Relaxed surfaces of LaCu5 (P6/mmm)

Miller indices refer to the conventional cell with roughly a = 5.2 Å, c = 4.1 Å. A slab's termination, or an adsorbate's site, needn't be the most stable one. Unless it was free, the lattice is the bulk crystal's, which may come from another functional.

A (10-10) slab (10 Cu and 2 La atoms), relaxed in r2SCAN with the first 6 atoms held:
12
Lattice="4.0517 0 0 0 5.1565 0 0 0 23.0828" pbc="T T F"
Cu 0 0 6.788
Cu 2.026 1.256 7.424
Cu 2.026 3.9 7.424
Cu 0 2.578 7.866
La 0 0 9.547
Cu 2.026 2.578 9.547
Cu 0 2.578 11.122
Cu 2.026 1.327 11.807
Cu 2.026 3.83 11.807
Cu 0 0 12.476
Cu 2.026 0 13.871
La 0 2.578 14.076

A (10-10) slab (10 Cu and 2 La atoms), relaxed in r2SCAN with the first 6 atoms held:
12
Lattice="4.0517 0 0 0 5.1565 0 0 0 23.0828" pbc="T T F"
La 0 2.578 6.547
Cu 2.026 0 6.718
Cu 0 0 8.11
Cu 2.026 1.289 8.803
Cu 2.026 3.867 8.803
Cu 0 2.578 9.547
Cu 2.026 2.578 11.048
La 0 0 11.078
Cu 0 2.578 12.749
Cu 2.026 1.257 13.184
Cu 2.026 3.899 13.184
Cu 0 0 13.832

A (10-10) slab with H added as an adsorbate (20 Cu, 1 H and 4 La atoms), relaxed in r2SCAN with the first 12 atoms held:
25
Lattice="4.0517 5.1565 0 -4.0517 5.1565 0 0 0 23.0828" pbc="T T F"
Cu 0 0 6.788
Cu 0 5.157 6.788
Cu -2.026 3.9 7.424
Cu 2.026 3.9 7.424
Cu -2.026 6.413 7.424
Cu 2.026 6.413 7.424
Cu 0 2.578 7.866
Cu 0 7.735 7.866
La 0 0 9.547
Cu -2.026 2.578 9.547
Cu 2.026 2.578 9.547
La 0 5.157 9.547
Cu 0.009 2.569 11.12
Cu -0.009 7.725 11.12
Cu -2.026 3.856 11.733
Cu 2.026 3.839 11.768
Cu 2.026 6.497 11.795
Cu -2.026 6.473 11.877
Cu -0.007 0.047 12.478
Cu 0.007 5.203 12.478
Cu -2.026 5.083 13.899
Cu 2.026 5.114 13.852
La -0.037 2.664 14.066
La 0.037 7.821 14.066
H -2.026 3.821 14.973

A (10-10) slab with H added as an adsorbate (20 Cu, 1 H and 4 La atoms), relaxed in r2SCAN with the first 12 atoms held:
25
Lattice="4.0517 5.1565 0 -4.0517 5.1565 0 0 0 23.0828" pbc="T T F"
Cu 0 0 6.788
Cu 0 5.157 6.788
Cu -2.026 3.9 7.424
Cu 2.026 3.9 7.424
Cu -2.026 6.413 7.424
Cu 2.026 6.413 7.424
Cu 0 2.578 7.866
Cu 0 7.735 7.866
La 0 0 9.547
Cu -2.026 2.578 9.547
Cu 2.026 2.578 9.547
La 0 5.157 9.547
Cu -0.006 2.578 11.141
Cu 0.006 7.735 11.141
Cu 2.026 3.843 11.747
Cu -2.026 6.47 11.747
Cu -2.026 3.836 11.814
Cu 2.026 6.477 11.814
Cu 0 0 12.49
Cu 0 5.157 12.49
Cu 2.026 5.041 13.848
Cu -2.026 5.272 13.848
La -0.086 2.578 14.155
La 0.086 7.735 14.155
H -2.026 2.578 15.344

A (10-10) slab with H added as an adsorbate (20 Cu, 1 H and 4 La atoms), relaxed in r2SCAN with the first 12 atoms held:
25
Lattice="4.0517 5.1565 0 -4.0517 5.1565 0 0 0 23.0828" pbc="T T F"
Cu 0 0 6.788
Cu 0 5.157 6.788
Cu -2.026 3.9 7.424
Cu 2.026 3.9 7.424
Cu -2.026 6.413 7.424
Cu 2.026 6.413 7.424
Cu 0 2.578 7.866
Cu 0 7.735 7.866
La 0 0 9.547
Cu -2.026 2.578 9.547
Cu 2.026 2.578 9.547
La 0 5.157 9.547
Cu -0.018 2.558 11.121
Cu -0.018 7.755 11.121
Cu -2.019 3.83 11.807
Cu 1.986 3.831 11.794
Cu -2.019 6.483 11.807
Cu 1.986 6.482 11.794
Cu 4.012 5.157 12.377
Cu -0.028 5.157 12.541
Cu -2.034 5.157 13.875
Cu 2.002 5.157 13.86
La 0.146 2.428 14.074
La 0.146 7.885 14.074
H -2.958 5.157 15.135

A (10-10) slab with CH3 added as an adsorbate (1 C, 20 Cu, 3 H and 4 La atoms), relaxed in r2SCAN with the first 12 atoms held:
28
Lattice="4.0517 5.1565 0 -4.0517 5.1565 0 0 0 23.0828" pbc="T T F"
Cu 0 0 6.788
Cu 0 5.157 6.788
Cu -2.026 3.9 7.424
Cu 2.026 3.9 7.424
Cu -2.026 6.413 7.424
Cu 2.026 6.413 7.424
Cu 0 2.578 7.866
Cu 0 7.735 7.866
La 0 0 9.547
Cu -2.026 2.578 9.547
Cu 2.026 2.578 9.547
La 0 5.157 9.547
Cu 0.012 2.574 11.11
Cu -0.012 7.731 11.11
Cu -2.026 3.858 11.743
Cu 2.026 3.85 11.772
Cu 2.026 6.505 11.788
Cu -2.026 6.489 11.914
Cu -0.005 0.058 12.474
Cu 0.005 5.214 12.474
Cu -2.026 5.059 13.926
Cu 2.026 5.154 13.851
La -0.039 2.689 14.044
La 0.039 7.846 14.044
C -2.026 3.91 15.659
H -2.026 2.793 15.783
H -2.894 4.247 16.242
H -1.158 4.247 16.242

A (10-10) slab with CH3 added as an adsorbate (1 C, 20 Cu, 3 H and 4 La atoms), relaxed in r2SCAN with the first 12 atoms held:
28
Lattice="4.0517 5.1565 0 -4.0517 5.1565 0 0 0 23.0828" pbc="T T F"
Cu 0 0 6.788
Cu 0 5.157 6.788
Cu -2.026 3.9 7.424
Cu 2.026 3.9 7.424
Cu -2.026 6.413 7.424
Cu 2.026 6.413 7.424
Cu 0 2.578 7.866
Cu 0 7.735 7.866
La 0 0 9.547
Cu -2.026 2.578 9.547
Cu 2.026 2.578 9.547
La 0 5.157 9.547
Cu -0.013 2.578 11.148
Cu 0.011 7.735 11.146
Cu 2.026 3.845 11.72
Cu -2.026 6.468 11.72
Cu -2.029 3.842 11.824
Cu 2.023 6.471 11.824
Cu -0.001 0.004 12.503
Cu -0.001 5.152 12.503
Cu 2.022 4.978 13.839
Cu -2.03 5.336 13.839
La -0.142 2.578 14.17
La 0.088 7.735 14.177
C 1.918 7.735 16.052
H -2.686 3.471 16.399
H 1.366 6.842 16.399
H -1.232 2.578 16.688

A (10-10) slab with CH3 added as an adsorbate (1 C, 20 Cu, 3 H and 4 La atoms), relaxed in r2SCAN with the first 12 atoms held:
28
Lattice="4.0517 5.1565 0 -4.0517 5.1565 0 0 0 23.0828" pbc="T T F"
Cu 0 0 6.788
Cu 0 5.157 6.788
Cu -2.026 3.9 7.424
Cu 2.026 3.9 7.424
Cu -2.026 6.413 7.424
Cu 2.026 6.413 7.424
Cu 0 2.578 7.866
Cu 0 7.735 7.866
La 0 0 9.547
Cu -2.026 2.578 9.547
Cu 2.026 2.578 9.547
La 0 5.157 9.547
Cu -0.01 2.56 11.116
Cu -0.01 7.753 11.116
Cu -2.015 3.831 11.819
Cu 1.996 3.827 11.793
Cu -2.015 6.482 11.819
Cu 1.996 6.486 11.793
Cu 4.019 5.157 12.38
Cu -0.025 5.157 12.522
Cu -2.02 5.157 13.894
Cu 1.989 5.157 13.852
La 0.143 2.409 14.061
La 0.143 7.904 14.061
C -2.798 5.157 15.737
H -3.904 5.157 15.811
H -2.454 4.297 16.333
H -2.454 6.016 16.333
